Relaxed structures: Pm-3m TbZn(111) on P42/mnm TaO2(100)

2 cells of TbZn(111) on 3 of TaO2(100), with [10-1] along [010]; the film is strained by −1.3% and −1.5% in the plane and +1.2% along its normal. The learned potential PET-MAD placed the film on the substrate, for up to three pairs of terminations. DFT then relaxed up to 6 Å on each side of the interface, with the rest of the substrate held and the rest of the film rigid, and the same atoms of each slab alone.

The interface (30 O, 15 Ta, 12 Tb and 12 Zn atoms), relaxed in r2SCAN+rVV10:
69
Lattice="0 4.948 0 -8.5602 0 0 0 0 38.4" pbc="T T F"
O -7.13 0.385 7.035
O -4.277 0.385 7.035
O -1.423 0.385 7.035
Ta -8.555 4.895 8.271
Ta -5.702 4.895 8.271
Ta -2.848 4.895 8.271
O -7.131 3.616 8.964
O -4.277 3.616 8.964
O -1.424 3.616 8.964
O -5.711 1.283 9.622
O -2.858 1.283 9.622
O -0.004 1.283 9.622
Ta -7.134 2.454 10.648
Ta -4.281 2.454 10.648
Ta -1.427 2.454 10.648
O -5.711 3.616 11.617
O -2.858 3.616 11.617
O -0.004 3.616 11.617
O -7.136 1.103 12.069
O -4.283 1.103 12.069
O -1.429 1.103 12.069
Ta -5.707 0 13.114
Ta -2.853 0 13.114
Ta 0 0 13.114
O -7.154 3.874 14.125
O -1.415 3.878 14.124
O -4.277 3.861 14.162
O -2.903 1.385 14.544
O -8.555 1.482 14.535
O -5.674 1.385 14.567
Ta -7.04 2.485 15.568
Ta -4.272 2.47 15.649
Ta -1.522 2.463 15.555
O -0.006 3.424 16.565
O -5.738 3.614 16.566
O -2.794 3.596 16.619
O -1.409 1.029 16.878
O -7.22 1.058 16.911
O -4.289 1.169 17.253
Ta -0.046 4.868 18.011
Ta -2.723 0.021 18.077
Ta -5.934 0.063 18.095
O -4.307 4.121 18.949
O -6.967 3.605 18.98
O -1.51 3.67 19.046
Zn -1.638 1.883 19.892
Zn -7.317 0.603 20.364
Tb -5.393 2.787 20.354
Tb -1.379 4.498 21.151
Zn -8.424 2.07 22.172
Zn -4.221 4.776 22.369
Tb -2.725 2.233 23.153
Tb -6.988 4.642 23.243
Zn -5.537 2.152 23.966
Zn -1.309 4.724 24.248
Tb -8.436 2.214 25.276
Tb -4.154 4.681 25.3
Zn -2.726 2.209 26.265
Zn -7.006 4.684 26.265
Tb -5.58 2.207 27.273
Tb -1.3 4.681 27.273
Zn -8.43 2.21 28.36
Zn -4.149 4.684 28.36
Tb -2.724 2.205 29.385
Tb -7.005 4.679 29.385
Zn -5.576 2.206 30.433
Zn -1.296 4.68 30.433
Tb -8.431 2.204 31.376
Tb -4.151 4.678 31.376

The strained slab of Pm-3m TbZn(111) alone (12 Tb and 12 Zn atoms), relaxed in r2SCAN+rVV10:
24
Lattice="0 4.948 0 -8.5602 0 0 0 0 24" pbc="T T F"
Zn -2.731 2.201 6.5
Zn -7.011 4.675 6.5
Tb -5.583 2.201 7.24
Tb -1.303 4.675 7.24
Zn -8.431 2.201 8.14
Zn -4.151 4.675 8.14
Tb -2.734 2.201 9.326
Tb -7.014 4.675 9.326
Zn -5.587 2.201 10.314
Zn -1.307 4.675 10.314
Tb -8.439 2.201 11.373
Tb -4.159 4.676 11.373
Zn -2.728 2.203 12.367
Zn -7.008 4.676 12.367
Tb -5.582 2.2 13.374
Tb -1.302 4.674 13.374
Zn -8.432 2.203 14.462
Zn -4.152 4.677 14.462
Tb -2.727 2.199 15.487
Tb -7.007 4.673 15.487
Zn -5.578 2.199 16.535
Zn -1.298 4.673 16.535
Tb -8.434 2.197 17.477
Tb -4.154 4.671 17.477

The interface (30 O, 15 Ta, 12 Tb and 12 Zn atoms), relaxed in r2SCAN+rVV10:
69
Lattice="0 4.948 0 -8.5602 0 0 0 0 38.4" pbc="T T F"
O -7.13 0.385 6.545
O -4.277 0.385 6.545
O -1.423 0.385 6.545
Ta -8.555 4.895 7.78
Ta -5.702 4.895 7.78
Ta -2.848 4.895 7.78
O -7.131 3.616 8.474
O -4.277 3.616 8.474
O -1.424 3.616 8.474
O -5.711 1.283 9.131
O -2.858 1.283 9.131
O -0.004 1.283 9.131
Ta -7.134 2.454 10.157
Ta -4.281 2.454 10.157
Ta -1.427 2.454 10.157
O -5.711 3.616 11.127
O -2.858 3.616 11.127
O -0.004 3.616 11.127
O -7.136 1.103 11.578
O -4.283 1.103 11.578
O -1.429 1.103 11.578
Ta -5.707 0 12.623
Ta -2.853 0 12.623
Ta 0 0 12.623
O -7.133 3.871 13.647
O -4.27 3.861 13.653
O -1.438 3.864 13.656
O -8.523 1.344 14.082
O -5.75 1.339 14.1
O -2.852 1.446 14.186
Ta -7.135 2.525 15.144
Ta -4.439 2.479 15.063
Ta -1.267 2.475 15.062
O -2.853 3.549 16.016
O -5.664 3.727 16.152
O -0.044 3.721 16.154
O -4.241 1.357 16.728
O -1.479 1.362 16.729
O -7.104 1.423 16.935
Ta -2.86 0 17.307
Ta -5.675 0.094 17.519
Ta -0.012 0.114 17.488
O -7.146 4.35 18.793
O -1.489 4.796 18.825
O -4.184 4.786 18.852
Tb -2.824 0.243 20.57
Tb -7.196 3.155 20.625
Zn -5.734 0.555 21.948
Zn -1.443 2.825 21.914
Tb -0.033 0.448 22.93
Tb -4.313 2.929 22.894
Zn -2.902 0.475 23.816
Zn -7.169 2.908 23.841
Tb -5.747 0.444 24.97
Tb -1.472 2.938 24.95
Zn -0.037 0.461 25.945
Zn -4.321 2.916 25.932
Tb -2.894 0.453 26.938
Tb -7.174 2.927 26.938
Zn -5.745 0.453 27.982
Zn -1.465 2.927 27.982
Tb -0.04 0.449 28.985
Tb -4.32 2.923 28.985
Zn -2.892 0.448 30.154
Zn -7.172 2.922 30.154
Tb -5.746 0.449 31.12
Tb -1.466 2.923 31.12
Zn -0.042 0.45 31.748
Zn -4.322 2.924 31.748

The strained slab of Pm-3m TbZn(111) alone (12 Tb and 12 Zn atoms), relaxed in r2SCAN+rVV10:
24
Lattice="0 4.948 0 -8.5602 0 0 0 0 24" pbc="T T F"
Tb -2.839 0.428 6.604
Tb -7.122 2.902 6.604
Zn -5.673 0.428 7.54
Zn -1.393 2.902 7.542
Tb -0.002 0.428 8.616
Tb -4.283 2.902 8.614
Zn -2.869 0.428 9.599
Zn -7.149 2.902 9.6
Tb -5.719 0.428 10.669
Tb -1.44 2.902 10.668
Zn -0.007 0.428 11.657
Zn -4.288 2.902 11.657
Tb -2.858 0.427 12.673
Tb -7.138 2.901 12.673
Zn -5.709 0.428 13.717
Zn -1.429 2.902 13.717
Tb -0.004 0.424 14.721
Tb -4.284 2.898 14.721
Zn -2.856 0.423 15.889
Zn -7.136 2.897 15.889
Tb -5.71 0.423 16.856
Tb -1.43 2.897 16.856
Zn -0.006 0.424 17.484
Zn -4.286 2.898 17.484
